Relaxed structures from a DFT study of the reaction N-H* + Si2Cl6 → N-Si(SiCl3)Cl2* + HCl (first ligand exchange; SiCl3 = trichlorosilyl) on α-cristobalite SiO2(101) with 4.9 NH2 per nm²

They can include metastable forms and reference structures, such as a clean host or a free molecule. Learned potentials proposed many of the starting structures, and made any amorphous part.

A slab (Cl5H23N8O56Si34), relaxed in r2SCAN+rVV10 with the first 40 atoms held:
126
Lattice="12.8567 0 0 -2.0524 12.6918 0 0 0 27.5" pbc="T T F"
H 7.08 2.814 6
H 3.353 5.987 6
H -0.375 9.16 6
H 8.755 12.333 6
H 1.73 0.184 6.474
H 10.859 3.357 6.474
H 7.132 6.53 6.474
H 3.405 9.703 6.474
O 5.86 1.102 7.332
O 2.133 4.275 7.332
O 11.262 7.448 7.332
O 7.535 10.621 7.332
Si 6.589 2.542 7.355
Si 2.862 5.715 7.355
Si -0.866 8.888 7.355
Si 8.264 12.061 7.355
Si 2.254 0.294 7.843
O 9.266 0.518 7.774
Si 11.383 3.467 7.843
O 5.539 3.691 7.774
Si 7.656 6.64 7.843
O 1.812 6.864 7.774
Si 3.929 9.813 7.843
O 10.942 10.037 7.774
O 0 2.816 7.898
O 9.129 5.989 7.898
O 5.402 9.162 7.898
O 1.675 12.335 7.898
Si 5.232 0.017 8.345
O 2.383 1.84 8.29
Si 1.505 3.19 8.345
O 11.512 5.013 8.29
Si 10.634 6.363 8.345
O 7.785 8.186 8.29
Si 6.907 9.536 8.345
O 4.058 11.358 8.29
O 7.806 2.577 8.414
O 4.078 5.75 8.414
O 0.351 8.923 8.414
O 9.48 12.096 8.414
Si 9.103 1.719 8.851
O 10.408 2.673 8.866
Si 5.378 4.892 8.854
O 6.681 5.847 8.865
Si 1.649 8.066 8.854
O 2.954 9.017 8.865
Si 10.778 11.238 8.851
O -0.775 12.193 8.865
O 5.281 0.659 9.818
O 1.523 3.821 9.831
O 10.659 7.012 9.816
O 6.938 10.17 9.826
O 10.575 10.668 10.349
O 8.894 1.154 10.35
O 5.191 4.329 10.358
O 1.446 7.51 10.362
Si 4.658 0.431 11.283
O 0.125 2.191 11.35
Si 0.932 3.591 11.31
O 9.288 5.363 11.331
Si 10.042 6.793 11.282
O 5.548 8.536 11.339
Si 6.328 9.953 11.299
O 1.814 11.712 11.297
O 3.644 1.646 11.6
O 9.018 7.988 11.622
O 5.311 11.161 11.63
O -0.08 4.803 11.671
Si 9.455 1.323 11.857
Si 5.74 4.508 11.871
Si 2.016 7.705 11.866
Si -1.719 10.84 11.857
O 10.925 0.671 11.981
O 7.219 3.879 12.025
O 3.477 7.044 12.004
O -0.244 10.203 11.985
O 9.585 2.88 12.286
O 5.839 6.062 12.304
O 11.259 6.838 12.348
O 2.124 9.256 12.299
O -1.611 12.396 12.289
O 5.844 0.451 12.379
Si 12.443 1.073 12.392
O 2.128 3.605 12.394
Si 8.751 4.264 12.393
Si 5.001 7.445 12.404
O 7.523 9.979 12.388
Si 1.273 10.636 12.384
Si 3.446 2.74 12.784
Si -0.298 5.978 12.759
Si 8.826 9.104 12.794
Si 5.099 12.277 12.795
O 8.454 0.552 12.87
O 4.741 3.712 12.869
O 1.007 6.925 12.882
O 10.137 10.056 12.863
N 1.499 11.331 13.919
N -0.197 1.7 13.967
N 9.041 4.913 13.954
N 5.229 8.094 13.964
H 1.326 12.328 14.03
H 12.379 2.66 14.132
H 8.805 5.894 14.096
H 5.03 9.084 14.094
N 3.217 1.945 14.275
N -0.614 5.323 14.32
N 8.578 8.341 14.296
N 4.847 11.528 14.303
H 11.248 5.089 14.422
H 2.249 1.888 14.574
H 7.605 8.247 14.57
H 3.874 11.435 14.576
H 8.722 4.373 14.747
H 4.866 7.569 14.747
H 1.177 10.825 14.731
H 12.386 1.125 14.751
H 3.811 2.204 15.048
H 9.165 8.583 15.078
H 5.43 11.782 15.084
Cl -0.893 8.967 15.324
Cl 2.146 4.87 15.675
Si 0.231 5.582 15.756
Cl 2.314 8.571 15.984
Si 0.445 7.836 16.385
Cl 12.064 4.618 17.25
Cl 0.082 8.105 18.377

A slab (Cl5H23N8O56Si34), relaxed in r2SCAN+rVV10 with the first 40 atoms held:
126
Lattice="12.8567 0 0 -2.0524 12.6918 0 0 0 27.5" pbc="T T F"
H 7.08 2.814 6
H 3.353 5.987 6
H -0.375 9.16 6
H 8.755 12.333 6
H 1.73 0.184 6.474
H 10.859 3.357 6.474
H 7.132 6.53 6.474
H 3.405 9.703 6.474
O 5.86 1.102 7.332
O 2.133 4.275 7.332
O 11.262 7.448 7.332
O 7.535 10.621 7.332
Si 6.589 2.542 7.355
Si 2.862 5.715 7.355
Si -0.866 8.888 7.355
Si 8.264 12.061 7.355
Si 2.254 0.295 7.843
O 9.267 0.518 7.773
Si 11.383 3.467 7.843
O 5.539 3.691 7.773
Si 7.656 6.64 7.843
O 1.812 6.864 7.773
Si 3.929 9.813 7.843
O 10.941 10.037 7.773
O 0 2.816 7.898
O 9.129 5.989 7.898
O 5.402 9.162 7.898
O 1.675 12.335 7.898
Si 5.232 0.017 8.345
O 2.383 1.84 8.29
Si 1.505 3.19 8.345
O 11.512 5.013 8.29
Si 10.634 6.363 8.345
O 7.785 8.186 8.29
Si 6.907 9.536 8.345
O 4.058 11.358 8.29
O 7.806 2.577 8.414
O 4.078 5.75 8.414
O 0.351 8.923 8.414
O 9.481 12.096 8.414
Si 5.377 4.893 8.848
Si 1.65 8.068 8.849
Si 10.775 11.237 8.847
Si 9.104 1.718 8.853
O 10.409 2.673 8.865
O 6.681 5.847 8.864
O 2.955 9.02 8.865
O -0.774 12.188 8.866
O 5.266 0.658 9.826
O 1.547 3.808 9.836
O 10.677 6.984 9.833
O 6.941 10.168 9.825
O 5.163 4.324 10.341
O 10.538 10.649 10.332
O 8.914 1.143 10.353
O 1.453 7.516 10.356
Si 4.66 0.386 11.291
O 0.198 2.119 11.322
Si 0.944 3.551 11.307
O 9.264 5.339 11.313
Si 10.061 6.744 11.303
O 5.564 8.515 11.332
Si 6.347 9.93 11.301
O 1.819 11.666 11.264
O -0.087 4.751 11.643
O 5.325 11.128 11.65
O 3.636 1.569 11.688
O 9.061 7.958 11.653
Si 5.733 4.496 11.844
Si -1.723 10.814 11.825
Si 9.453 1.321 11.869
Si 2.025 7.696 11.857
O -0.251 10.156 11.892
O 10.926 0.677 12.031
O 7.199 3.838 11.959
O 3.484 7.033 11.992
O -1.587 12.37 12.239
O 9.559 2.873 12.299
O 5.85 6.046 12.288
O 2.137 9.243 12.319
Si 1.246 10.596 12.338
O 5.841 0.399 12.392
Si 12.458 1.048 12.385
O 2.123 3.59 12.415
Si 8.712 4.253 12.386
O 11.259 6.736 12.397
Si 5.011 7.426 12.396
O 7.547 9.952 12.382
Si 3.442 2.729 12.801
O 4.722 3.72 12.838
Si -0.262 5.909 12.758
Si 8.849 9.083 12.808
Si 5.11 12.248 12.806
O 8.455 0.531 12.872
O 1 6.922 12.852
O 10.159 10.042 12.864
N 12.562 1.733 13.949
N 8.923 4.913 13.931
N 1.364 11.315 13.887
N 5.226 8.074 13.959
H 0.808 12.156 14.004
H 8.778 5.903 14.093
H 5.022 9.062 14.086
H 0.652 1.853 14.296
N 3.166 1.967 14.311
N -0.313 5.193 14.317
N 8.583 8.356 14.319
N 4.851 11.521 14.325
H 11.999 4.337 14.386
H 3.879 1.294 14.568
H 7.613 8.245 14.591
H 3.886 11.463 14.627
H 12.002 1.296 14.668
H 4.847 7.549 14.736
H 1.193 10.703 14.673
H 8.73 4.372 14.759
H 3.025 2.593 15.095
H 9.184 8.546 15.103
H 5.471 11.723 15.093
Cl -0.84 8.786 15.218
Cl 2.713 5.226 15.323
Si 0.692 5.537 15.622
Cl 2.341 8.75 16.109
Si 0.548 7.774 16.324
Cl 0.136 4.316 17.173
Cl 0.016 7.888 18.292
